Relaxed surfaces of CdOFH (P212121)

Miller indices refer to the conventional cell with roughly a = 4.8 Å, b = 5.5 Å, c = 6.8 Å. A slab's termination, or an adsorbate's site, needn't be the most stable one. Unless it was free, the lattice is the bulk crystal's, which may come from another functional.

A (010) slab (8 Cd, 8 F, 8 H and 8 O atoms), relaxed in r2SCAN+rVV10:
32
Lattice="4.7829 0 0 0 6.8218 0 0 0 24.3958" pbc="T T F"
O 2.609 5.991 7.24
F 2.284 2.564 7.361
H 1.698 6.017 7.576
Cd 3.579 0.875 8.055
H 0.867 2.587 8.067
Cd 3.477 4.273 8.189
O 0.049 2.572 8.63
F 0.214 5.97 8.8
F 2.485 0.87 10.047
O 2.407 4.221 10.168
Cd 1.047 2.553 10.706
H 3.161 4.192 10.792
Cd 1.205 5.957 10.869
H 3.884 0.804 10.954
O 4.686 0.832 11.514
F 4.607 4.263 11.665
F 2.216 2.558 12.731
O 2.295 5.989 12.882
H 1.492 6.017 13.442
Cd 3.597 0.864 13.527
H 0.77 2.629 13.604
Cd 3.438 4.269 13.69
O 0.016 2.601 14.228
F 0.094 5.951 14.349
F 2.606 0.851 15.596
O 2.441 4.25 15.765
Cd 1.085 2.548 16.207
H 3.259 4.235 16.329
Cd 1.188 5.947 16.34
H 4.09 0.805 16.82
F 4.676 4.258 17.035
O 0.217 0.831 17.156

A (110) slab (12 Cd, 12 F, 12 H and 12 O atoms), relaxed in r2SCAN+rVV10:
48
Lattice="6.8218 0 0 0 7.32 0 0 0 24.8166" pbc="T T F"
H 0.752 6.906 6.737
H 5.995 2.531 7.223
O 0.802 0.272 7.408
F 4.326 6.344 7.641
O 5.885 2.695 8.167
F 2.706 2.49 8.326
Cd 2.567 0.126 8.674
Cd 5.937 0.231 8.75
Cd 4.269 4.181 8.725
Cd 0.885 3.649 8.965
O 2.401 5.214 9.281
F 6.147 5.29 9.373
O 4.241 0.558 10.114
F 0.849 0.426 10.333
H 4.223 1.52 10.292
H 2.396 5.31 10.255
F 4.314 3.199 10.828
H 0.807 1.984 10.904
H 6.117 5.617 10.987
O 0.832 2.953 11.062
F 2.527 5.527 11.943
O 6.02 5.698 11.961
Cd 4.277 7.036 12.245
Cd 2.584 3.262 12.384
Cd 5.995 3.481 12.432
Cd 0.866 7.028 12.572
O 2.609 1.045 12.856
F 5.938 1.217 12.873
H 2.706 1.127 13.829
O 4.243 3.79 13.755
H 4.218 4.76 13.912
F 0.904 3.545 13.989
H 0.812 5.223 14.524
F 4.26 6.318 14.484
H 5.807 1.433 14.561
O 0.83 6.186 14.703
F 2.736 1.453 15.444
O 5.812 1.529 15.536
Cd 4.296 3.095 15.852
Cd 0.858 2.562 16.092
Cd 2.527 6.513 16.067
Cd 5.978 6.617 16.143
F 6.117 4.253 16.491
O 2.474 4.049 16.65
F 0.915 0.399 17.176
O 4.212 6.471 17.409
H 2.584 4.212 17.594
H 4.163 7.158 18.079

A (102) slab (16 Cd, 16 F, 16 H and 16 O atoms), relaxed in r2SCAN+rVV10:
64
Lattice="5.5413 0 0 0 11.7491 0 0 0 24.0664" pbc="T T F"
O 3.503 2.447 7.218
O 4.704 11.246 7.252
H 2.842 1.776 7.441
F 4.709 5.317 7.383
F 3.728 8.218 7.423
H 5.404 10.607 7.448
Cd 5.345 1.457 7.891
H 2.664 7 7.946
H 0.122 4.09 8.041
Cd 2.765 4.291 7.959
Cd 2.949 10.235 7.973
Cd 0.025 7.191 8.065
F 1.845 0.469 8.423
O 2.059 6.372 8.404
F 0.95 9.296 8.354
O 0.71 3.431 8.476
F 4.676 1.44 10.1
F 3.634 4.403 10.09
O 4.833 7.409 10.148
O 3.474 10.3 10.135
Cd 2.817 6.499 10.563
Cd 5.514 9.477 10.576
H 2.909 9.648 10.599
Cd 2.645 0.54 10.651
Cd 0.111 3.452 10.651
H 5.408 6.797 10.652
H 0.064 0.304 10.94
H 2.702 3.197 10.869
F 0.852 5.551 11.246
O 2.086 2.576 11.307
F 1.915 8.478 11.268
O 0.688 11.412 11.34
O 3.458 6.345 12.727
F 3.623 0.457 12.821
O 4.857 3.432 12.759
F 4.685 9.279 12.798
H 2.835 5.704 13.127
H 5.473 2.811 13.198
Cd 2.882 2.556 13.415
Cd 5.416 5.468 13.416
H 2.638 10.96 13.415
H 0.138 8.109 13.468
Cd 2.744 8.28 13.491
Cd 0.046 11.258 13.503
O 0.703 7.457 13.932
O 2.063 10.348 13.918
F 0.864 1.605 13.977
F 1.905 4.568 13.967
O 3.48 2.577 15.59
F 4.615 5.539 15.644
F 3.721 8.461 15.712
O 4.829 11.385 15.663
H 2.893 1.918 16.026
Cd 2.796 10.566 16.002
Cd 5.536 1.717 16.108
Cd 0.179 7.522 16.093
H 5.434 10.757 16.121
Cd 2.574 4.551 16.175
H 0.071 4.232 16.626
H 2.634 7.15 16.618
F 0.957 9.539 16.643
F 1.939 0.691 16.683
O 0.733 3.561 16.849
O 1.934 6.511 16.815

A (120) slab (20 Cd, 20 F, 20 H and 20 O atoms), relaxed in r2SCAN+rVV10 with the first 32 atoms held:
80
Lattice="6.8218 0 0 0 11.0549 0 0 0 27.5085" pbc="T T F"
H 2.607 0.061 11.467
Cd 5.964 5.96 11.69
Cd 2.553 5.748 11.761
H 6.018 0.592 11.985
F 4.269 9.275 12.723
Cd 4.269 2.374 12.815
H 4.215 7.566 12.823
O 5.992 0.963 12.89
F 5.963 3.968 12.851
O 0.83 9.25 12.898
F 2.552 0.824 12.998
Cd 0.858 2.418 13.034
O 2.581 3.828 12.958
O 4.241 6.596 12.951
H 0.804 8.28 13.026
F 0.858 6.572 13.126
H 2.607 4.2 13.864
Cd 5.964 10.099 14.087
Cd 2.553 9.887 14.159
H 6.018 4.731 14.382
F 4.269 2.358 15.12
H 4.215 0.65 15.22
Cd 4.269 6.513 15.212
F 5.963 8.107 15.248
O 0.83 2.334 15.295
O 5.992 5.102 15.288
O 4.241 10.735 15.349
H 0.804 1.364 15.423
F 2.552 4.962 15.396
Cd 0.858 6.556 15.432
O 2.581 7.967 15.356
F 0.858 10.711 15.524
H 6.136 3.174 7.134
H 0.742 0.158 7.65
O 2.604 6.276 7.873
O 0.819 1.029 8.048
O 6.015 3.617 7.982
F 2.671 3.461 8.22
Cd 4.323 5.036 8.165
F 6.041 6.449 8.219
Cd 0.937 4.987 8.345
F 4.375 0.069 8.619
H 2.631 6.935 8.584
Cd 2.595 1.427 9.237
Cd 5.968 1.602 9.291
H 6.007 7.454 9.492
Cd 4.342 9.454 10.338
H 4.212 3.275 10.401
F 4.289 5.025 10.426
F 2.653 7.737 10.394
O 5.972 7.928 10.361
O 4.259 2.308 10.519
O 0.824 5.043 10.575
O 2.542 10.66 10.602
F 6.157 10.779 10.619
F 0.879 2.38 10.701
H 0.802 4.073 10.734
Cd 0.928 9.198 10.689
H 2.679 8.393 16.229
Cd 2.521 3 16.577
Cd 5.977 3.181 16.578
H 5.816 8.981 16.689
F 4.271 6.547 17.515
F 2.755 9.261 17.629
O 5.836 9.343 17.599
Cd 4.311 10.931 17.553
F 6.12 1.12 17.782
O 4.216 3.612 17.772
F 0.879 3.952 17.811
H 4.176 4.578 17.831
O 0.856 6.495 17.811
Cd 0.863 10.52 17.846
H 0.856 5.497 17.886
O 2.485 0.99 17.984
H 2.516 1.513 18.793
Cd 2.56 7.37 18.829
Cd 5.977 7.475 18.787
F 0.911 8.784 19.554
O 4.274 7.416 20.11
H 4.253 8.025 20.852

A (001) slab (8 Cd, 8 F, 8 H and 8 O atoms), relaxed in r2SCAN+rVV10:
32
Lattice="4.7829 0 0 0 5.5413 0 0 0 26.4162" pbc="T T F"
H 1.534 2.633 7.037
O 2.237 1.977 7.194
F 0.193 3.896 7.236
Cd 1.285 0.136 7.506
Cd 3.521 2.858 8.773
F 4.619 0.869 9.057
O 2.497 4.814 9.13
H 3.266 5.415 9.196
H 0.828 2.854 10.488
O 0.052 3.452 10.53
F 2.256 1.898 10.578
Cd 1.125 5.427 10.788
Cd 3.653 2.674 12.24
F 2.528 4.685 12.447
H 3.945 0.094 12.513
O 4.719 0.691 12.463
H 1.553 2.677 13.903
O 2.327 2.079 13.953
F 0.137 3.627 13.97
Cd 1.261 0.096 14.176
Cd 3.516 2.885 15.628
F 4.648 0.873 15.838
O 2.444 4.86 15.887
H 3.219 5.457 15.928
H 0.875 2.897 17.22
O 0.105 3.498 17.287
F 2.228 1.902 17.359
Cd 1.13 5.454 17.643
Cd 3.677 2.635 18.91
O 4.629 0.794 19.223
F 2.584 4.415 19.181
H 3.926 0.138 19.38

A (010) slab (12 Cd, 12 F, 12 H and 12 O atoms), relaxed in r2SCAN+rVV10 with the first 20 atoms held:
48
Lattice="4.7829 0 0 0 6.8218 0 0 0 29.9371" pbc="T T F"
O 4.722 0.83 11.501
F 4.655 4.269 11.665
F 2.264 2.552 12.731
O 2.331 5.992 12.895
Cd 3.661 0.858 13.499
H 1.555 6.018 13.492
H 0.836 2.607 13.674
Cd 3.513 4.269 13.667
O 0.061 2.581 14.272
F 0.128 5.963 14.435
F 2.519 0.858 15.502
O 2.452 4.241 15.665
Cd 1.122 2.553 16.27
H 3.228 4.215 16.263
H 3.947 0.804 16.445
Cd 1.269 5.964 16.438
O 4.722 0.83 17.042
F 4.655 4.269 17.206
F 2.264 2.552 18.273
O 2.331 5.992 18.436
O 2.668 5.994 7.239
F 2.335 2.567 7.367
H 1.757 6.021 7.573
Cd 3.634 0.877 8.057
H 0.919 2.589 8.078
Cd 3.53 4.277 8.194
O 0.101 2.574 8.64
F 0.266 5.971 8.808
F 2.526 0.87 10.042
O 2.456 4.224 10.171
Cd 1.099 2.553 10.718
H 3.212 4.195 10.792
H 3.924 0.805 10.934
Cd 1.259 5.96 10.88
H 1.533 6.017 19.003
Cd 3.65 0.862 19.057
H 0.821 2.627 19.145
Cd 3.491 4.268 19.22
O 0.065 2.598 19.766
F 0.135 5.952 19.895
F 2.657 0.851 21.129
O 2.492 4.248 21.297
Cd 1.138 2.545 21.743
H 3.311 4.232 21.859
Cd 1.243 5.945 21.88
H 4.148 0.801 22.364
F 4.726 4.255 22.57
O 0.276 0.828 22.698

A (110) slab (20 Cd, 20 F, 20 H and 20 O atoms), relaxed in r2SCAN+rVV10 with the first 30 atoms held:
80
Lattice="6.8218 0 0 0 7.32 0 0 0 32.058" pbc="T T F"
Cd 0.858 7.016 12.519
O 2.581 1.054 12.91
F 5.963 1.221 12.853
O 4.241 3.671 13.809
H 2.607 1.108 13.887
F 0.858 3.591 13.967
H 4.215 4.63 14.006
H 0.804 5.238 14.431
F 4.269 6.277 14.471
H 6.018 1.44 14.55
O 0.83 6.197 14.628
O 5.992 1.495 15.528
F 2.552 1.327 15.584
Cd 4.269 2.852 15.918
Cd 2.553 6.385 16.028
Cd 5.964 6.609 16.03
Cd 0.858 2.822 16.14
O 2.581 4.179 16.53
F 5.963 4.346 16.474
O 4.241 6.797 17.43
H 2.607 4.233 17.508
H 4.215 0.436 17.627
F 0.858 6.717 17.587
H 0.804 1.044 18.052
F 4.269 2.082 18.091
O 0.83 2.002 18.249
H 6.018 4.566 18.171
O 5.992 4.62 19.148
F 2.552 4.453 19.205
Cd 4.269 5.978 19.539
H 0.725 6.914 6.736
H 5.996 2.515 7.237
O 0.779 0.278 7.409
F 4.312 6.356 7.636
O 5.876 2.691 8.177
F 2.694 2.492 8.316
Cd 2.553 0.129 8.665
Cd 4.257 4.18 8.716
Cd 5.916 0.237 8.756
Cd 0.877 3.652 8.971
O 2.394 5.217 9.278
F 6.132 5.293 9.359
O 4.217 0.562 10.126
F 0.843 0.437 10.318
H 4.197 1.526 10.294
H 2.403 5.307 10.253
F 4.283 3.202 10.825
H 0.798 1.999 10.912
H 6.062 5.611 10.972
O 0.826 2.967 11.07
F 2.541 5.523 11.944
O 5.98 5.696 11.945
Cd 4.261 7.062 12.27
Cd 2.571 3.262 12.408
Cd 5.959 3.484 12.422
Cd 2.548 2.19 19.636
Cd 5.982 2.412 19.65
Cd 0.851 5.932 19.788
F 5.951 0.151 20.114
O 2.569 7.297 20.113
O 4.237 2.707 20.988
H 2.651 0.063 21.087
H 4.209 3.675 21.146
F 0.872 2.472 21.233
F 4.254 5.236 21.74
H 5.814 0.367 21.805
H 0.786 4.148 21.764
O 0.806 5.112 21.932
F 2.721 0.381 22.699
O 5.805 0.456 22.78
Cd 4.288 2.022 23.087
Cd 0.846 1.494 23.342
Cd 2.505 5.437 23.302
Cd 5.964 5.545 23.393
F 6.105 3.182 23.742
O 2.465 2.983 23.881
F 0.901 6.638 24.422
O 4.19 5.396 24.649
H 2.585 3.159 24.821
H 4.136 6.079 25.322
